Crystal record: Lu2AsTe (P-3m1)

Lu2AsTe was derived from Sc2AsTe (P63/mmc; itself a constructed crystal) by replacing Sc by Lu, then rearranging the As and Te atoms into a pattern of space group P-3m1.

Structure relaxed by r2SCAN in our DFT code. Relaxed separately: PBEsol (our DFT code) and the machine-learned potential PET-OMAD-S.

Computing times, on virtual CPUs of a shared AMD EPYC server
Method | k-points | One run
r2SCAN (our DFT code) | 9×9×1 | 55 s on 2 CPUs
r2SCAN (VASP) | 9×9×1 | not given
PBEsol (our DFT code) | 9×9×1 | 44 s on 1 CPU
r2SCAN+SOC (our DFT code) | 9×9×1 | 87 s on 4 CPUs
HISS+SOC (our DFT code) | 9×9×1 | 6.2 min on 16 CPUs
HSE06 (our DFT code) | 9×9×1 | 92 s on 12 CPUs
PET-OMAD-S | n/a | under 1 s on 1 CPU
One run is the wall time to compute the 16-atom cell from scratch, at fixed geometry with those k-points, plus any analysis of its bands, orbitals and charges, which differs between methods.

The density of states is a broadened average over interpolated bands, and can be 20% or more from the value at the Fermi level itself. The k-mesh alone can make changes of about 3% in the density of states, so its trend here is hardly resolved.

The crystal is trigonal, P-3m1 (No. 164), with a = 4.077 Å, c = 28.053 Å. Its sites are Lu 2d (1/3, 2/3, 0.3093), 2d (2/3, 1/3, 0.1757), 2d (2/3, 1/3, 0.0559), 2d (1/3, 2/3, 0.4473); As 1a (0, 0, 0), 1b (0, 0, 1/2), 2d (1/3, 2/3, 0.1187); Te 2c (0, 0, 0.2437), 2d (2/3, 1/3, 0.3762).

Formation energy (eV/atom): r2SCAN gives −1.508, PBEsol gives −1.315, PET-OMAD-S gives −1.213
Volume per atom (Å³): r2SCAN gives 25.24, PBEsol gives 24.40, PET-OMAD-S gives 24.98
Bulk modulus (GPa): PET-OMAD-S gives 60
Density of states within 0.4 eV of E_F (states/eV per atom): r2SCAN gives 0.36, PBEsol gives 0.37

It has no band gap in r2SCAN, and the states at the Fermi level are mainly Lu d. It has none in HISS+SOC or HSE06 either. TM in the program VASP has no result, as it failed a test of convergence.

At 0 K, PBEsol finds no imaginary vibration at the zone centre, though PET-OMAD-S finds a vibration that is very soft or unstable. In r2SCAN another ordering, of space group P63/mmc, lies 103 meV/atom lower.